ZnOsF6 (P3)

ZnOsF6 was derived from ZnOsF6 (R-3; itself a constructed crystal) by rearranging the Zn and Os atoms into a pattern of space group P3.

GPAW relaxed the cell in PBEsol, with GPAW's PBE PAW data sets, plane waves to 600 eV, Gaussian smearing of 0.1 eV. A copy was also relaxed with the machine-learned potential SevenNet-0.

Computing times, on virtual CPUs of a shared Intel Xeon server
Method | k-points | One run
PBEsol (GPAW) | 7×7×2 | 54 min on 8 CPUs
r2SCAN (Quantum ESPRESSO) | 7×7×2 | not given
SevenNet-0 | n/a | under 1 s on 1 CPU
One run is the wall time to compute the 24-atom cell from scratch, at fixed geometry with those k-points, plus any analysis of its bands, orbitals and charges, which differs between methods.

PBEsol often misses the gap of magnetic compounds like this one. The spins were started parallel, and another order may lie lower.

data_ZnOsF6
_symmetry_space_group_name_H-M 'P3'
_symmetry_Int_Tables_number 143
_cell_length_a 5.172
_cell_length_b 5.172
_cell_length_c 13.515
_cell_angle_alpha 90
_cell_angle_beta 90
_cell_angle_gamma 120
loop_
_atom_site_label
_atom_site_fract_x
_atom_site_fract_y
_atom_site_fract_z
F1 0.3372 0.3293 0.4182
F2 0.2983 0.3339 0.7504
F3 0.0115 0.6269 0.0852
F4 0.0032 0.3763 0.5925
F5 0.3267 0.0336 0.9145
F6 0.0527 0.3418 0.2451
Zn1 0.6667 0.3333 0.9989
Zn2 0 0 0.3597
Os1 0.3333 0.6667 0.6665
Zn3 0.6667 0.3333 0.4839
Os2 0 0 0.8333
Os3 0.3333 0.6667 0.1691

Method | Formation energy (eV/atom) | Spin moment per atom (μB) | Volume per atom (Å³) | Bulk modulus (GPa)
PBEsol | −1.794 | 0.25 | 13.05 | n/a
SevenNet-0 | −1.813 | n/a | 13.98 | 21

In VASP, PBEsol converged to another spin state.

At 0 K, SevenNet-0 finds no imaginary vibration at the zone centre. In PBEsol another ordering, of space group R-3, lies 42 meV/atom lower.